Relaxed structures from a DFT study of the ligand transfer F* + Zn(CH3)2 → CH3* + ZnF(CH3), which hands CH3 to a top Al atom (originally bonded to 6 F) on α-AlF3(01-12) at its sixfold site

They can include metastable forms and reference structures, such as a clean host or a free molecule. Learned potentials proposed many of the starting structures, and made any amorphous part.

A slab (Al48C2F144H6Zn), relaxed in r2SCAN+rVV10 with the first 56 atoms held:
201
Lattice="13.872 0 0 0.5614 13.8607 0 0 0 27.5" pbc="T T F"
F 6.68 0.451 6
F 13.616 0.451 6.001
F 3.353 3.916 6
F 10.285 3.914 6.001
F 6.958 7.379 6.001
F 13.898 7.383 6
F 3.633 10.847 6
F 10.57 10.849 6
F 1.965 0.369 7.363
F 8.901 0.369 7.363
F 3.991 1.794 7.396
F 10.927 1.794 7.397
F 5.574 3.834 7.363
F 12.509 3.834 7.362
F 0.663 5.26 7.395
F 7.6 5.259 7.396
F 2.246 7.3 7.363
F 9.181 7.299 7.362
F 4.272 8.725 7.396
F 11.207 8.725 7.395
F 5.854 10.765 7.363
F 12.791 10.765 7.363
F 0.944 12.19 7.396
F 7.88 12.19 7.396
Al 0.153 0.141 7.579
Al 7.089 0.141 7.579
Al 3.762 3.606 7.579
Al 10.697 3.606 7.58
Al 0.434 7.072 7.579
Al 7.37 7.071 7.579
Al 4.042 10.536 7.579
Al 10.978 10.537 7.579
Al 3.605 0.18 7.966
Al 10.541 0.18 7.967
Al 0.277 3.646 7.966
Al 7.214 3.645 7.967
Al 3.886 7.111 7.966
Al 10.822 7.111 7.965
Al 0.559 10.576 7.966
Al 7.494 10.576 7.966
F 6.93 1.913 8.076
F 13.866 1.913 8.076
F 2.002 3.298 8.083
F 8.938 3.297 8.086
F 3.603 5.378 8.076
F 10.539 5.378 8.075
F 5.611 6.763 8.085
F 12.546 6.763 8.082
F 7.211 8.843 8.075
F 14.147 8.843 8.077
F 2.283 10.227 8.084
F 9.219 10.228 8.083
F 3.883 12.308 8.076
F 10.819 12.308 8.077
F 5.891 13.693 8.084
F 12.827 13.693 8.084
F 4.138 3.344 9.424
F 11.081 3.336 9.421
F 0.81 6.805 9.423
F 7.748 6.802 9.417
F 4.418 10.27 9.423
F 11.361 10.262 9.419
F 1.097 13.734 9.417
F 8.008 13.76 9.471
F 3.315 0.608 9.618
F 10.234 0.61 9.612
F 6.897 4.051 9.618
F 13.832 4.074 9.613
F 3.568 7.535 9.615
F 10.508 7.534 9.614
F 7.18 10.992 9.614
F 14.116 11.001 9.615
F 12.401 0.601 10.861
F 0.666 2.021 10.878
F 2.124 4.071 10.872
F 9.067 4.058 10.863
F 4.27 5.487 10.883
F 11.209 5.477 10.883
F 5.732 7.533 10.876
F 12.671 7.526 10.877
F 0.946 8.948 10.881
F 7.884 8.937 10.867
F 2.409 10.996 10.879
F 9.35 10.98 10.873
F 4.558 12.413 10.883
F 11.514 12.404 10.867
F 5.468 0.602 10.964
F 7.606 2.01 10.955
Al 0.276 0.279 11.131
Al 3.877 3.745 11.141
Al 10.813 3.735 11.134
Al 0.551 7.209 11.139
Al 7.485 7.206 11.132
Al 4.164 10.675 11.139
Al 11.1 10.67 11.13
Al 7.222 0.266 11.246
Al 10.69 0.273 11.337
Al 0.414 3.749 11.346
Al 10.957 7.207 11.347
Al 0.697 10.678 11.348
Al 7.633 10.664 11.348
Al 3.747 0.285 11.358
Al 7.349 3.744 11.351
Al 4.02 7.214 11.351
F 10.442 2.036 11.62
F 3.481 2.052 11.613
F 5.591 3.433 11.621
F 12.533 3.424 11.61
F 7.095 5.514 11.592
F 14.035 5.512 11.616
F 2.265 6.89 11.614
F 9.205 6.885 11.61
F 3.767 8.976 11.613
F 10.716 8.971 11.617
F 5.876 10.338 11.609
F 12.816 10.349 11.613
F 7.386 12.407 11.627
F 14.317 12.441 11.613
F 2.546 13.819 11.596
F 9.525 13.784 11.614
F 13.839 0.746 12.87
F 3.552 4.217 12.875
F 10.502 4.193 12.874
F 7.177 7.663 12.872
F 14.113 7.677 12.878
F 3.857 11.136 12.877
F 10.792 11.149 12.865
F 7.005 0.645 12.994
F 4.071 0.01 13.075
F 11.136 0.004 13.054
F 0.803 3.479 13.067
F 7.763 3.555 13.06
F 4.4 6.941 13.073
F 11.352 6.925 13.066
F 8.018 10.336 13.06
F 1.085 10.404 13.068
F 8.187 12.462 14.337
F 2.111 0.655 14.448
F 9.144 0.665 14.384
F 4.254 2.168 14.43
F 12.654 4.121 14.393
F 5.706 4.17 14.403
F 0.929 5.618 14.42
F 2.388 7.575 14.437
F 9.338 7.578 14.393
F 4.537 9.076 14.406
F 11.506 9.067 14.382
F 12.945 11.039 14.41
F 1.225 12.543 14.397
Al 0.383 0.421 14.515
F 11.235 2.151 14.495
Al 3.972 3.898 14.522
Al 10.913 3.893 14.521
F 7.888 5.626 14.459
Al 0.647 7.355 14.527
Al 7.591 7.356 14.521
Al 4.259 10.815 14.527
Al 11.207 10.799 14.501
F 6.004 11.019 14.456
Al 7.371 0.351 14.791
Al 3.886 0.4 14.911
Al 10.844 0.388 14.859
Al 0.544 3.869 14.902
Al 7.468 3.871 14.886
Al 4.16 7.335 14.915
Al 11.094 7.334 14.897
Al 0.839 10.8 14.903
Al 7.786 10.789 14.886
F 5.622 0.041 15.024
F 7.114 2.131 14.99
F 12.63 0.08 15.101
F 0.224 2.068 15.117
F 2.339 3.572 15.102
F 9.295 3.552 15.107
F 3.828 5.541 15.141
F 10.785 5.535 15.134
F 5.96 7.028 15.089
F 12.893 7.026 15.103
F 0.513 9.003 15.133
F 7.471 8.989 15.142
F 2.627 10.475 15.096
F 9.601 10.459 15.098
F 4.098 12.45 15.137
F 11.081 12.45 15.134
F 10.626 0.724 16.531
F 3.607 0.809 16.504
F 7.207 4.235 16.495
F 0.223 4.269 16.486
F 3.891 7.76 16.501
F 10.795 7.767 16.475
F 0.54 11.236 16.482
F 7.552 11.181 16.495
H 9.076 13.135 16.618
C 7.855 0.133 16.786
H 8.26 1.151 16.845
H 7.537 13.783 17.385
Zn 9.345 0.167 18.246
H 11.225 0.708 19.781
C 10.337 0.082 19.87
H 11.212 12.916 20.064
H 9.74 0.427 20.713

A slab (Al48C2F144H6Zn), relaxed in r2SCAN+rVV10 with the first 56 atoms held:
201
Lattice="13.872 0 0 0.5614 13.8607 0 0 0 27.5" pbc="T T F"
F 6.68 0.451 6
F 13.616 0.451 6.001
F 3.353 3.916 6
F 10.285 3.914 6.001
F 6.958 7.379 6.001
F 13.898 7.383 6
F 3.633 10.847 6
F 10.57 10.849 6
F 1.965 0.369 7.363
F 8.901 0.369 7.363
F 3.991 1.794 7.396
F 10.927 1.794 7.397
F 5.574 3.834 7.363
F 12.509 3.834 7.362
F 0.663 5.26 7.395
F 7.6 5.259 7.396
F 2.246 7.3 7.363
F 9.181 7.299 7.362
F 4.272 8.725 7.396
F 11.207 8.725 7.395
F 5.854 10.765 7.363
F 12.791 10.765 7.363
F 0.944 12.19 7.396
F 7.88 12.19 7.396
Al 0.153 0.141 7.579
Al 7.089 0.141 7.579
Al 3.762 3.606 7.579
Al 10.697 3.606 7.58
Al 0.434 7.072 7.579
Al 7.37 7.071 7.579
Al 4.042 10.536 7.579
Al 10.978 10.537 7.579
Al 3.605 0.18 7.966
Al 10.541 0.18 7.967
Al 0.277 3.646 7.966
Al 7.214 3.645 7.967
Al 3.886 7.111 7.966
Al 10.822 7.111 7.965
Al 0.559 10.576 7.966
Al 7.494 10.576 7.966
F 6.93 1.913 8.076
F 13.866 1.913 8.076
F 2.002 3.298 8.083
F 8.938 3.297 8.086
F 3.603 5.378 8.076
F 10.539 5.378 8.075
F 5.611 6.763 8.085
F 12.546 6.763 8.082
F 7.211 8.843 8.075
F 14.147 8.843 8.077
F 2.283 10.227 8.084
F 9.219 10.228 8.083
F 3.883 12.308 8.076
F 10.819 12.308 8.077
F 5.891 13.693 8.084
F 12.827 13.693 8.084
F 4.135 3.341 9.421
F 11.064 3.347 9.443
F 0.81 6.803 9.423
F 7.747 6.81 9.42
F 4.421 10.272 9.425
F 11.359 10.263 9.418
F 1.099 13.731 9.42
F 8.019 13.748 9.444
F 3.309 0.605 9.619
F 10.231 0.606 9.612
F 6.905 4.068 9.612
F 13.84 4.068 9.615
F 3.567 7.538 9.613
F 10.507 7.523 9.616
F 7.182 10.994 9.616
F 14.12 10.999 9.616
F 5.469 0.606 10.925
F 12.402 0.591 10.872
F 0.681 2.012 10.879
F 7.602 2.015 10.919
F 2.126 4.067 10.878
F 9.069 4.064 10.916
F 4.268 5.486 10.879
F 11.207 5.472 10.914
F 5.73 7.54 10.87
F 12.67 7.521 10.875
F 0.946 8.942 10.884
F 7.886 8.948 10.884
F 2.413 10.994 10.881
F 9.348 10.989 10.877
F 4.565 12.414 10.886
F 11.504 12.402 10.868
Al 0.282 0.274 11.134
Al 3.874 3.745 11.137
Al 0.547 7.202 11.141
Al 7.482 7.213 11.135
Al 4.166 10.675 11.143
Al 11.1 10.666 11.132
Al 7.22 0.272 11.186
Al 10.821 3.731 11.184
Al 10.687 0.27 11.336
Al 7.342 3.754 11.338
Al 4.018 7.215 11.348
Al 3.752 0.283 11.358
Al 0.416 3.74 11.354
Al 10.954 7.203 11.351
Al 0.7 10.672 11.35
Al 7.634 10.674 11.356
F 3.486 2.047 11.616
F 10.434 2.023 11.624
F 5.586 3.429 11.599
F 12.547 3.399 11.607
F 7.084 5.522 11.592
F 14.036 5.504 11.617
F 2.265 6.888 11.612
F 9.197 6.889 11.612
F 3.769 8.977 11.616
F 10.711 8.969 11.607
F 5.88 10.346 11.616
F 12.818 10.347 11.61
F 7.383 12.427 11.618
F 14.324 12.435 11.616
F 2.559 13.811 11.608
F 9.507 13.794 11.607
F 6.973 0.672 12.941
F 13.851 0.742 12.868
F 10.577 4.146 12.937
F 3.563 4.214 12.875
F 7.162 7.677 12.872
F 14.107 7.663 12.88
F 3.864 11.144 12.881
F 10.794 11.128 12.866
F 7.689 3.535 13.047
F 4.132 0.014 13.077
F 0.8 3.476 13.08
F 4.406 6.94 13.067
F 11.348 6.944 13.065
F 1.094 10.39 13.068
F 8.016 10.402 13.08
F 11.646 13.841 13.055
F 2.136 0.649 14.414
F 4.278 2.165 14.417
F 5.695 4.173 14.445
F 7.858 5.635 14.447
F 2.384 7.573 14.404
F 9.319 7.591 14.387
F 4.546 9.081 14.398
F 11.502 9.057 14.398
F 12.953 11.021 14.405
F 1.263 12.527 14.387
F 8.189 12.526 14.448
Al 0.404 0.402 14.508
F 9.1 0.654 14.483
F 11.218 2.094 14.46
Al 3.961 3.896 14.526
F 12.667 4.09 14.463
F 0.93 5.606 14.451
Al 0.641 7.343 14.531
Al 7.577 7.369 14.521
Al 4.268 10.819 14.532
Al 11.209 10.783 14.508
F 6.013 11.038 14.464
Al 7.342 0.408 14.655
Al 10.924 3.846 14.651
Al 10.866 0.344 14.87
Al 3.897 0.407 14.913
Al 0.546 3.849 14.932
Al 7.453 3.885 14.864
Al 4.146 7.341 14.903
Al 11.08 7.321 14.895
Al 0.846 10.789 14.904
Al 7.788 10.797 14.931
F 7.099 2.114 14.998
F 9.227 3.516 14.969
F 12.654 0.033 15.056
F 5.671 0.071 15.099
F 0.243 2.038 15.133
F 2.346 3.545 15.103
F 3.812 5.544 15.132
F 10.742 5.545 15.091
F 5.946 7.037 15.096
F 12.884 7.017 15.104
F 0.523 8.99 15.139
F 7.454 9 15.146
F 2.642 10.477 15.103
F 9.588 10.455 15.092
F 11.074 12.427 15.105
F 4.124 12.465 15.134
F 10.695 0.64 16.524
F 3.599 0.835 16.493
F 0.284 4.235 16.529
F 7.267 4.199 16.496
F 10.772 7.749 16.474
F 3.855 7.768 16.484
F 0.549 11.233 16.478
F 7.536 11.19 16.527
H 7.958 0.018 16.613
H 11.398 3.353 16.604
H 6.806 1.221 17.323
H 10.241 4.528 17.341
C 7.813 0.809 17.389
Zn 9.265 2.11 17.39
C 10.623 3.509 17.398
H 7.834 0.176 18.281
H 11.277 3.465 18.273

A slab (Al48C2F144H6Zn), relaxed in r2SCAN+rVV10 with the first 56 atoms held:
201
Lattice="13.872 0 0 0.5614 13.8607 0 0 0 27.5" pbc="T T F"
F 6.68 0.451 6
F 13.616 0.451 6.001
F 3.353 3.916 6
F 10.285 3.914 6.001
F 6.958 7.379 6.001
F 13.898 7.383 6
F 3.633 10.847 6
F 10.57 10.849 6
F 1.965 0.369 7.363
F 8.901 0.369 7.363
F 3.991 1.794 7.396
F 10.927 1.794 7.397
F 5.574 3.834 7.363
F 12.509 3.834 7.362
F 0.663 5.26 7.395
F 7.6 5.259 7.396
F 2.246 7.3 7.363
F 9.181 7.299 7.362
F 4.272 8.725 7.396
F 11.207 8.725 7.395
F 5.854 10.765 7.363
F 12.791 10.765 7.363
F 0.944 12.19 7.396
F 7.88 12.19 7.396
Al 0.153 0.141 7.579
Al 7.089 0.141 7.579
Al 3.762 3.606 7.579
Al 10.697 3.606 7.58
Al 0.434 7.072 7.579
Al 7.37 7.071 7.579
Al 4.042 10.536 7.579
Al 10.978 10.537 7.579
Al 3.605 0.18 7.966
Al 10.541 0.18 7.967
Al 0.277 3.646 7.966
Al 7.214 3.645 7.967
Al 3.886 7.111 7.966
Al 10.822 7.111 7.965
Al 0.559 10.576 7.966
Al 7.494 10.576 7.966
F 6.93 1.913 8.076
F 13.866 1.913 8.076
F 2.002 3.298 8.083
F 8.938 3.297 8.086
F 3.603 5.378 8.076
F 10.539 5.378 8.075
F 5.611 6.763 8.085
F 12.546 6.763 8.082
F 7.211 8.843 8.075
F 14.147 8.843 8.077
F 2.283 10.227 8.084
F 9.219 10.228 8.083
F 3.883 12.308 8.076
F 10.819 12.308 8.077
F 5.891 13.693 8.084
F 12.827 13.693 8.084
F 4.138 3.344 9.424
F 11.081 3.336 9.42
F 0.81 6.805 9.423
F 7.748 6.802 9.418
F 4.418 10.27 9.422
F 11.361 10.262 9.419
F 1.097 13.734 9.417
F 8.009 13.759 9.47
F 3.315 0.609 9.618
F 10.233 0.61 9.612
F 6.898 4.05 9.618
F 13.832 4.074 9.613
F 3.568 7.536 9.614
F 10.507 7.534 9.614
F 7.18 10.992 9.614
F 14.116 11.002 9.615
F 12.401 0.601 10.86
F 0.666 2.021 10.877
F 2.124 4.071 10.872
F 9.067 4.057 10.863
F 4.27 5.487 10.883
F 11.208 5.477 10.882
F 5.732 7.533 10.877
F 12.671 7.526 10.876
F 0.946 8.949 10.881
F 7.884 8.937 10.867
F 2.409 10.997 10.879
F 9.35 10.98 10.873
F 4.557 12.413 10.883
F 11.514 12.404 10.866
F 5.468 0.602 10.963
F 7.606 2.01 10.956
Al 0.276 0.279 11.13
Al 3.877 3.746 11.141
Al 10.813 3.735 11.133
Al 0.55 7.21 11.138
Al 7.485 7.206 11.132
Al 4.164 10.675 11.139
Al 11.1 10.67 11.13
Al 7.222 0.266 11.246
Al 10.69 0.273 11.337
Al 0.414 3.75 11.346
Al 10.957 7.207 11.347
Al 0.697 10.679 11.348
Al 7.633 10.663 11.348
Al 3.747 0.285 11.357
Al 7.349 3.744 11.352
Al 4.02 7.215 11.35
F 10.443 2.036 11.62
F 3.481 2.052 11.613
F 5.591 3.434 11.621
F 12.533 3.424 11.61
F 7.095 5.514 11.592
F 14.034 5.512 11.616
F 2.265 6.891 11.614
F 9.204 6.885 11.609
F 3.766 8.976 11.612
F 10.716 8.971 11.617
F 5.876 10.339 11.609
F 12.816 10.349 11.613
F 7.386 12.407 11.627
F 14.317 12.442 11.613
F 2.546 13.819 11.596
F 9.525 13.783 11.613
F 13.839 0.747 12.87
F 3.553 4.218 12.875
F 10.503 4.193 12.874
F 7.176 7.662 12.873
F 14.11 7.678 12.876
F 3.857 11.136 12.877
F 10.792 11.149 12.865
F 7.004 0.645 12.993
F 4.072 0.011 13.074
F 11.137 0.003 13.053
F 0.803 3.48 13.068
F 7.762 3.557 13.061
F 4.401 6.942 13.073
F 11.351 6.926 13.066
F 8.018 10.335 13.06
F 1.086 10.405 13.069
F 8.186 12.461 14.335
F 2.112 0.657 14.445
F 9.144 0.664 14.383
F 4.255 2.169 14.429
F 12.655 4.121 14.394
F 5.707 4.171 14.408
F 0.93 5.618 14.419
F 2.387 7.577 14.431
F 9.337 7.578 14.394
F 4.536 9.076 14.406
F 11.506 9.067 14.386
F 12.946 11.039 14.411
F 1.225 12.545 14.399
Al 0.383 0.423 14.514
F 11.236 2.15 14.491
Al 3.972 3.899 14.522
Al 10.914 3.893 14.52
F 7.885 5.626 14.465
Al 0.646 7.356 14.524
Al 7.589 7.356 14.522
Al 4.259 10.816 14.527
Al 11.208 10.799 14.501
F 6.004 11.019 14.457
Al 7.371 0.351 14.79
Al 3.886 0.401 14.91
Al 10.844 0.388 14.857
Al 0.545 3.871 14.903
Al 7.469 3.869 14.888
Al 4.156 7.336 14.914
Al 11.093 7.333 14.897
Al 0.839 10.8 14.904
Al 7.786 10.79 14.887
F 5.622 0.041 15.024
F 7.114 2.129 14.988
F 12.63 0.081 15.099
F 0.226 2.069 15.119
F 2.34 3.572 15.101
F 9.296 3.55 15.104
F 3.827 5.543 15.141
F 10.784 5.533 15.134
F 5.957 7.031 15.092
F 12.893 7.026 15.101
F 0.513 9.003 15.133
F 7.47 8.989 15.142
F 2.628 10.476 15.098
F 9.601 10.46 15.098
F 4.098 12.451 15.136
F 11.082 12.45 15.134
F 10.626 0.725 16.53
F 3.606 0.81 16.502
F 7.212 4.225 16.5
F 0.227 4.273 16.487
F 3.88 7.758 16.499
F 10.792 7.761 16.477
F 0.539 11.235 16.484
F 7.554 11.184 16.495
H 9.076 13.131 16.61
C 7.856 0.129 16.784
H 8.261 1.146 16.847
H 7.539 13.775 17.382
Zn 9.351 0.144 18.239
H 11.81 13.294 19.683
C 10.355 0.034 19.854
H 10.664 1.035 20.16
H 10.333 13.445 20.656

A slab (Al48CF143H3), relaxed in r2SCAN+rVV10 with the first 56 atoms held:
195
Lattice="13.872 0 0 0.5614 13.8607 0 0 0 27.5" pbc="T T F"
F 6.68 0.451 6
F 13.616 0.451 6.001
F 3.353 3.916 6
F 10.285 3.914 6.001
F 6.958 7.379 6.001
F 13.898 7.383 6
F 3.633 10.847 6
F 10.57 10.849 6
F 1.965 0.369 7.363
F 8.901 0.369 7.363
F 3.991 1.794 7.396
F 10.927 1.794 7.397
F 5.574 3.834 7.363
F 12.509 3.834 7.362
F 0.663 5.26 7.395
F 7.6 5.259 7.396
F 2.246 7.3 7.363
F 9.181 7.299 7.362
F 4.272 8.725 7.396
F 11.207 8.725 7.395
F 5.854 10.765 7.363
F 12.791 10.765 7.363
F 0.944 12.19 7.396
F 7.88 12.19 7.396
Al 0.153 0.141 7.579
Al 7.089 0.141 7.579
Al 3.762 3.606 7.579
Al 10.697 3.606 7.58
Al 0.434 7.072 7.579
Al 7.37 7.071 7.579
Al 4.042 10.536 7.579
Al 10.978 10.537 7.579
Al 3.605 0.18 7.966
Al 10.541 0.18 7.967
Al 0.277 3.646 7.966
Al 7.214 3.645 7.967
Al 3.886 7.111 7.966
Al 10.822 7.111 7.965
Al 0.559 10.576 7.966
Al 7.494 10.576 7.966
F 6.93 1.913 8.076
F 13.866 1.913 8.076
F 2.002 3.298 8.083
F 8.938 3.297 8.086
F 3.603 5.378 8.076
F 10.539 5.378 8.075
F 5.611 6.763 8.085
F 12.546 6.763 8.082
F 7.211 8.843 8.075
F 14.147 8.843 8.077
F 2.283 10.227 8.084
F 9.219 10.228 8.083
F 3.883 12.308 8.076
F 10.819 12.308 8.077
F 5.891 13.693 8.084
F 12.827 13.693 8.084
F 4.14 3.339 9.424
F 11.077 3.339 9.422
F 0.812 6.804 9.423
F 7.749 6.804 9.424
F 4.421 10.269 9.423
F 11.357 10.27 9.424
F 1.092 13.734 9.424
F 8.029 13.734 9.422
F 3.294 0.603 9.616
F 10.238 0.594 9.623
F 6.9 4.069 9.616
F 13.839 4.07 9.615
F 3.575 7.533 9.616
F 10.511 7.533 9.615
F 7.182 10.998 9.615
F 14.119 10.999 9.616
F 5.458 0.596 10.876
F 12.395 0.596 10.889
F 0.67 2.016 10.879
F 7.604 2.016 10.881
F 2.132 4.062 10.879
F 9.066 4.063 10.876
F 4.277 5.48 10.884
F 11.214 5.48 10.879
F 5.739 7.526 10.88
F 12.676 7.526 10.88
F 0.95 8.944 10.881
F 7.885 8.944 10.881
F 2.412 10.991 10.878
F 9.346 10.991 10.878
F 4.558 12.41 10.883
F 11.495 12.409 10.894
Al 0.273 0.275 11.14
Al 7.211 0.275 11.139
Al 3.883 3.74 11.141
Al 10.818 3.74 11.137
Al 0.555 7.205 11.14
Al 7.491 7.206 11.141
Al 4.163 10.671 11.141
Al 11.099 10.671 11.141
Al 0.418 3.743 11.35
Al 3.746 0.279 11.352
Al 10.684 0.277 11.379
Al 7.354 3.744 11.35
Al 4.026 7.209 11.352
Al 10.962 7.208 11.351
Al 0.698 10.673 11.351
Al 7.634 10.674 11.35
F 3.496 2.042 11.616
F 10.43 2.046 11.616
F 5.6 3.42 11.613
F 12.536 3.421 11.611
F 7.104 5.507 11.615
F 14.041 5.507 11.615
F 2.272 6.885 11.612
F 9.208 6.884 11.612
F 3.776 8.972 11.615
F 10.713 8.97 11.613
F 5.88 10.35 11.61
F 12.817 10.347 11.61
F 7.383 12.437 11.613
F 14.323 12.436 11.615
F 2.554 13.815 11.61
F 9.485 13.817 11.615
F 6.897 0.743 12.874
F 13.848 0.743 12.874
F 3.579 4.204 12.88
F 10.508 4.213 12.871
F 7.186 7.67 12.878
F 14.121 7.669 12.878
F 3.857 11.134 12.878
F 10.788 11.126 12.876
F 4.137 0.007 13.071
F 11.061 0.015 13.095
F 0.814 3.473 13.067
F 7.741 3.472 13.07
F 4.416 6.935 13.071
F 11.352 6.935 13.071
F 1.094 10.394 13.067
F 8.018 10.397 13.068
F 2.125 0.631 14.422
F 9.048 0.63 14.436
F 4.268 2.141 14.417
F 11.214 2.151 14.423
F 5.729 4.096 14.432
F 12.671 4.108 14.403
F 0.943 5.607 14.416
F 7.874 5.605 14.413
F 2.402 7.561 14.42
F 9.338 7.557 14.422
F 4.545 9.069 14.409
F 11.487 9.065 14.417
F 6.008 11.019 14.426
F 12.949 11.018 14.403
F 1.235 12.531 14.397
F 8.149 12.533 14.4
Al 0.383 0.409 14.52
Al 7.311 0.411 14.519
Al 3.986 3.878 14.529
Al 10.928 3.881 14.514
Al 0.659 7.344 14.527
Al 7.594 7.343 14.528
Al 4.264 10.806 14.527
Al 11.204 10.802 14.523
Al 3.886 0.393 14.916
Al 0.557 3.86 14.908
Al 7.496 3.859 14.912
Al 4.166 7.325 14.914
Al 11.102 7.322 14.915
Al 0.837 10.793 14.905
Al 7.775 10.789 14.911
Al 10.816 0.407 15.016
F 5.686 0.088 15.1
F 12.645 0.076 15.104
F 0.253 2.06 15.121
F 7.182 2.06 15.13
F 2.358 3.556 15.101
F 9.299 3.554 15.091
F 3.859 5.525 15.132
F 10.798 5.522 15.131
F 5.966 7.019 15.098
F 12.904 7.019 15.1
F 0.533 8.99 15.131
F 7.468 8.988 15.134
F 2.638 10.483 15.101
F 9.571 10.473 15.087
F 11.076 12.431 15.144
F 4.141 12.453 15.13
F 3.596 0.809 16.498
F 0.255 4.27 16.49
F 7.228 4.273 16.499
F 3.879 7.745 16.495
F 10.81 7.736 16.498
F 0.538 11.222 16.483
F 7.492 11.218 16.491
C 10.533 0.832 16.896
H 9.483 0.84 17.205
H 10.937 1.807 17.193
H 11.031 0.1 17.538
